Relaxed structures: Pbcm PbO(100) on P42/mnm Bi2MgO6(101)

2 cells of PbO(100) on 1 of Bi2MgO6(101), with [001] along [010]; the film is strained by +2.2% and −1.0% in the plane and +0.1% along its normal. The learned potential PET-MAD placed the film on the substrate, for up to three pairs of terminations. DFT then relaxed up to 6 Å on each side of the interface, with the rest of the substrate held and the rest of the film rigid, and the same atoms of each slab alone.

The interface (24 Bi, 12 Mg, 104 O and 32 Pb atoms), relaxed in r2SCAN+rVV10:
172
Lattice="4.826 0 0 0 10.8912 0 0 0 64" pbc="T T F"
O 4.189 9.279 7.551
O 1.123 1.878 7.695
Mg 0.104 0.228 8.036
O 3.939 6.31 8.884
O 3.425 0.867 9.125
Bi 4.743 8.208 9.135
Bi 2.211 2.668 9.178
O 1.532 4.602 9.192
O 1.132 9.967 9.278
O 3.926 3.34 10.257
Bi 4.825 5.258 10.476
O 1.027 7.15 10.588
O 3.432 8.84 10.582
Bi 2.454 10.693 10.667
O 1.424 1.64 10.787
O 3.351 5.902 11.863
O 3.898 0.513 11.95
Mg 4.81 2.365 12.025
Mg 2.415 7.761 12.017
O 0.912 4.215 12.082
O 1.498 9.623 12.177
O 3.368 2.984 13.328
O 3.871 8.429 13.328
Bi 2.413 4.867 13.463
Bi 0 10.312 13.463
O 0.927 1.306 13.565
O 1.486 6.751 13.565
O 3.34 0.062 14.804
O 3.899 5.508 14.804
Bi 2.413 1.947 14.906
Bi 0 7.393 14.906
O 1.458 3.83 15.04
O 0.955 9.275 15.04
O 3.899 2.623 16.23
O 3.34 8.068 16.23
Mg 0 4.476 16.347
Mg 2.413 9.922 16.347
O 1.486 0.883 16.465
O 0.927 6.329 16.465
O 3.368 5.122 17.655
O 3.871 10.568 17.655
Bi 0 1.559 17.789
Bi 2.413 7.005 17.789
O 0.927 3.444 17.891
O 1.486 8.89 17.891
O 3.34 2.201 19.13
O 3.899 7.646 19.13
Bi 2.413 4.085 19.232
Bi 0 9.531 19.232
O 0.955 0.522 19.366
O 1.458 5.968 19.366
O 3.899 4.761 20.556
O 3.34 10.207 20.556
Mg 2.413 1.169 20.674
Mg 0 6.614 20.674
O 1.486 3.022 20.791
O 0.927 8.467 20.791
O 3.871 1.815 21.981
O 3.368 7.261 21.981
Bi 0 3.698 22.115
Bi 2.413 9.143 22.115
O 1.486 0.137 22.217
O 0.927 5.583 22.217
O 3.34 4.339 23.456
O 3.899 9.785 23.456
Bi 0 0.778 23.558
Bi 2.413 6.224 23.558
O 0.955 2.661 23.693
O 1.458 8.107 23.693
O 3.34 1.454 24.882
O 3.899 6.9 24.882
Mg 2.413 3.307 25
Mg 0 8.753 25
O 1.486 5.16 25.118
O 0.927 10.606 25.118
O 3.871 3.953 26.307
O 3.368 9.399 26.307
Bi 2.413 0.391 26.442
Bi 0 5.836 26.442
O 1.486 2.275 26.544
O 0.927 7.721 26.544
O 3.899 1.032 27.783
O 3.34 6.478 27.783
Bi 0 2.917 27.885
Bi 2.413 8.362 27.885
O 0.93 4.796 28.048
O 1.468 10.247 28.022
O 3.884 9.057 29.197
Mg 0.008 0.021 29.314
O 3.353 3.579 29.292
Mg 2.393 5.411 29.314
O 1.478 7.269 29.405
O 0.941 1.88 29.493
O 3.792 6.149 30.607
Bi 0.028 7.975 30.682
O 3.46 0.637 30.757
O 1.004 9.831 30.774
Bi 2.417 2.525 30.873
O 1.495 4.44 31.072
O 3.548 8.7 32.103
O 3.886 3.199 32.237
Bi 4.636 5.099 32.16
Bi 2.345 10.464 32.17
O 0.983 6.929 32.26
O 1.558 1.47 32.499
Mg 2.51 7.533 33.337
O 3.548 5.854 33.705
O 1.834 9.483 33.855
Pb 1.012 0.821 35.85
Pb 3.388 3.862 35.801
Pb 0.924 6.44 36.007
Pb 3.395 9.151 36.084
O 1.165 4.256 36.423
O 3.568 0.443 36.467
O 3.618 5.972 36.631
O 1.187 9.613 36.687
O 1.172 1.494 38.008
O 3.58 3.223 37.998
O 1.159 6.91 38.175
O 3.567 8.658 38.281
Pb 3.393 1.082 38.588
Pb 0.975 3.65 38.551
Pb 3.391 6.464 38.763
Pb 0.994 9.077 38.803
Pb 0.951 0.959 41.883
Pb 3.364 3.822 41.888
Pb 0.951 6.404 41.883
Pb 3.364 9.267 41.888
O 3.365 0.55 42.445
O 0.951 4.23 42.44
O 3.365 5.996 42.445
O 0.951 9.676 42.44
O 0.952 1.506 44.046
O 3.364 3.269 44.047
O 0.952 6.952 44.046
O 3.364 8.715 44.047
Pb 3.364 1.095 44.608
Pb 0.95 3.682 44.602
Pb 3.364 6.541 44.608
Pb 0.95 9.128 44.602
Pb 0.951 0.959 47.804
Pb 3.364 3.822 47.809
Pb 0.951 6.404 47.804
Pb 3.364 9.267 47.809
O 3.365 0.55 48.366
O 0.951 4.23 48.361
O 3.365 5.996 48.366
O 0.951 9.676 48.361
O 0.952 1.506 49.967
O 3.364 3.269 49.969
O 0.952 6.952 49.967
O 3.364 8.715 49.969
Pb 3.364 1.095 50.529
Pb 0.95 3.682 50.523
Pb 3.364 6.541 50.529
Pb 0.95 9.128 50.523
Pb 0.967 0.953 53.738
Pb 3.381 3.805 53.74
Pb 0.967 6.398 53.738
Pb 3.381 9.251 53.74
O 3.365 0.544 54.285
O 0.953 4.214 54.284
O 3.365 5.99 54.285
O 0.953 9.659 54.284
O 0.959 1.486 55.898
O 3.371 3.269 55.897
O 0.959 6.932 55.898
O 3.371 8.715 55.897
Pb 3.373 1.08 56.441
Pb 0.961 3.674 56.44
Pb 3.373 6.526 56.441
Pb 0.961 9.119 56.44

The strained slab of Pbcm PbO(100) alone (32 O and 32 Pb atoms), relaxed in r2SCAN+rVV10:
64
Lattice="4.826 0 0 0 10.8912 0 0 0 33.6" pbc="T T F"
Pb 0.835 0.963 6.561
Pb 3.248 3.813 6.562
Pb 0.836 6.409 6.561
Pb 3.248 9.258 6.562
O 3.418 0.541 7.131
O 1.005 4.235 7.131
O 3.419 5.986 7.132
O 1.005 9.681 7.131
O 1.003 1.514 8.701
O 3.416 3.26 8.701
O 1.002 6.96 8.701
O 3.416 8.706 8.701
Pb 3.251 1.088 9.274
Pb 0.838 3.687 9.274
Pb 3.251 6.534 9.274
Pb 0.839 9.133 9.274
Pb 0.882 0.986 12.492
Pb 3.295 3.849 12.497
Pb 0.882 6.432 12.492
Pb 3.295 9.295 12.497
O 0.882 4.258 13.049
O 0.882 9.703 13.049
O 3.297 0.578 13.054
O 3.297 6.024 13.054
O 0.884 1.534 14.655
O 3.295 3.297 14.656
O 0.884 6.98 14.655
O 3.295 8.742 14.656
Pb 3.295 1.123 15.217
Pb 0.882 3.71 15.21
Pb 3.295 6.568 15.217
Pb 0.882 9.156 15.21
Pb 0.882 0.986 18.413
Pb 3.295 3.849 18.418
Pb 0.882 6.432 18.413
Pb 3.295 9.295 18.418
O 3.297 0.578 18.975
O 0.882 4.258 18.97
O 3.297 6.024 18.975
O 0.882 9.703 18.97
O 0.884 1.534 20.576
O 3.295 3.297 20.578
O 0.884 6.98 20.576
O 3.295 8.742 20.578
Pb 3.295 1.123 21.138
Pb 0.882 3.71 21.132
Pb 3.295 6.568 21.138
Pb 0.882 9.156 21.132
Pb 0.899 0.98 24.347
Pb 3.313 3.833 24.349
Pb 0.899 6.426 24.347
Pb 3.313 9.278 24.349
O 3.297 0.572 24.893
O 0.885 4.242 24.893
O 3.297 6.018 24.893
O 0.885 9.687 24.893
O 0.89 1.514 26.507
O 3.303 3.297 26.506
O 0.89 6.96 26.507
O 3.303 8.743 26.506
Pb 3.304 1.108 27.05
Pb 0.892 3.701 27.049
Pb 3.304 6.553 27.05
Pb 0.892 9.147 27.049

The interface (24 Bi, 12 Mg, 104 O and 32 Pb atoms), relaxed in r2SCAN+rVV10:
172
Lattice="4.826 0 0 0 10.8912 0 0 0 61.44" pbc="T T F"
O 4.08 1.371 6.696
O 3.162 6.817 6.698
O 1.143 4.669 6.776
O 1.264 10.111 6.774
Bi 0.09 3.08 7.17
Bi 2.325 8.527 7.17
Mg 0.045 0.154 8.302
Mg 2.367 5.6 8.3
O 3.429 3.827 8.389
O 3.806 9.275 8.395
O 1.087 1.927 8.561
O 1.323 7.371 8.556
O 3.442 0.859 9.757
O 3.798 6.303 9.756
Bi 2.447 2.72 9.912
O 1.396 4.546 9.871
Bi 4.793 8.164 9.911
O 1.015 9.992 9.875
O 3.877 3.389 11.25
Bi 4.825 5.257 11.304
O 3.365 8.834 11.253
Bi 2.416 10.703 11.304
O 1.462 1.679 11.45
O 0.951 7.125 11.451
O 3.899 0.484 12.631
O 3.34 5.93 12.631
Mg 0 2.338 12.749
Mg 2.413 7.783 12.749
O 0.927 4.191 12.867
O 1.486 9.636 12.867
O 3.368 2.984 14.056
O 3.871 8.429 14.056
Bi 2.413 4.867 14.191
Bi 0 10.312 14.191
O 0.927 1.306 14.293
O 1.486 6.751 14.293
O 3.34 0.062 15.532
O 3.899 5.508 15.532
Bi 2.413 1.947 15.634
Bi 0 7.393 15.634
O 1.458 3.83 15.768
O 0.955 9.275 15.768
O 3.899 2.623 16.957
O 3.34 8.068 16.957
Mg 0 4.476 17.075
Mg 2.413 9.922 17.075
O 1.486 0.883 17.193
O 0.927 6.329 17.193
O 3.368 5.122 18.383
O 3.871 10.568 18.383
Bi 0 1.559 18.517
Bi 2.413 7.005 18.517
O 0.927 3.444 18.619
O 1.486 8.89 18.619
O 3.34 2.201 19.858
O 3.899 7.646 19.858
Bi 2.413 4.085 19.96
Bi 0 9.531 19.96
O 0.955 0.522 20.094
O 1.458 5.968 20.094
O 3.899 4.761 21.284
O 3.34 10.207 21.284
Mg 2.413 1.169 21.402
Mg 0 6.614 21.402
O 1.486 3.022 21.519
O 0.927 8.467 21.519
O 3.871 1.815 22.709
O 3.368 7.261 22.709
Bi 0 3.698 22.843
Bi 2.413 9.143 22.843
O 1.486 0.137 22.945
O 0.927 5.583 22.945
O 3.34 4.339 24.184
O 3.899 9.785 24.184
Bi 0 0.778 24.286
Bi 2.413 6.224 24.286
O 0.955 2.661 24.421
O 1.458 8.107 24.421
O 3.34 1.454 25.61
O 3.899 6.9 25.61
Mg 2.413 3.307 25.728
Mg 0 8.753 25.728
O 1.486 5.16 25.846
O 0.927 10.606 25.846
O 3.878 3.962 27.023
O 3.361 9.408 27.024
Bi 2.409 0.385 27.173
O 1.477 2.262 27.248
Bi 0.003 5.831 27.173
O 0.934 7.708 27.249
O 3.83 1.075 28.572
Bi 0.023 2.92 28.57
O 3.406 6.519 28.571
Bi 2.39 8.365 28.57
O 0.999 4.79 28.745
O 1.414 10.235 28.746
O 3.454 3.667 29.916
O 3.785 9.111 29.916
O 0.956 1.836 30.134
O 1.457 7.287 30.138
Mg 4.768 0.024 30.167
Mg 2.467 5.471 30.169
Bi 2.491 2.518 31.327
Bi 4.744 7.963 31.333
O 3.501 0.849 31.623
O 3.741 6.288 31.619
O 1.703 4.298 31.842
O 0.701 9.748 31.846
Pb 1.04 0.303 34.017
Pb 1.256 5.736 34.024
Pb 3.696 3.218 34.245
Pb 3.43 8.669 34.222
O 3.542 5.37 34.719
O 3.661 10.817 34.723
O 1.108 3.618 34.763
O 1.255 9.078 34.763
O 1.216 0.902 36.276
O 1.237 6.348 36.278
O 3.639 8.115 36.331
O 3.604 2.672 36.359
Pb 3.49 0.459 36.85
Pb 1.15 3.037 36.91
Pb 3.51 5.912 36.851
Pb 1.081 8.487 36.899
Pb 1.097 0.327 40.073
Pb 3.51 3.19 40.078
Pb 1.097 5.772 40.073
Pb 3.51 8.635 40.078
O 1.097 3.598 40.63
O 3.512 5.364 40.635
O 1.097 9.044 40.63
O 3.512 10.809 40.635
O 1.099 0.874 42.236
O 3.511 2.637 42.238
O 1.099 6.32 42.236
O 3.511 8.082 42.238
Pb 3.511 0.463 42.798
Pb 1.097 3.05 42.792
Pb 3.511 5.909 42.798
Pb 1.097 8.496 42.792
Pb 1.097 0.327 45.995
Pb 3.51 3.19 45.999
Pb 1.097 5.772 45.995
Pb 3.51 8.635 45.999
O 1.097 3.598 46.551
O 3.512 5.364 46.556
O 1.097 9.044 46.551
O 3.512 10.809 46.556
O 1.099 0.874 48.158
O 3.511 2.637 48.159
O 1.099 6.32 48.158
O 3.511 8.082 48.159
Pb 3.511 0.463 48.72
Pb 1.097 3.05 48.713
Pb 3.511 5.909 48.72
Pb 1.097 8.496 48.713
Pb 1.114 0.321 51.928
Pb 3.528 3.173 51.93
Pb 1.114 5.766 51.928
Pb 3.528 8.619 51.93
O 1.1 3.582 52.474
O 3.512 5.358 52.475
O 1.1 9.027 52.474
O 3.512 10.803 52.475
O 1.105 0.854 54.089
O 3.518 2.637 54.087
O 1.105 6.3 54.089
O 3.518 8.083 54.087
Pb 3.52 0.448 54.631
Pb 1.108 3.042 54.631
Pb 3.52 5.894 54.631
Pb 1.108 8.487 54.631
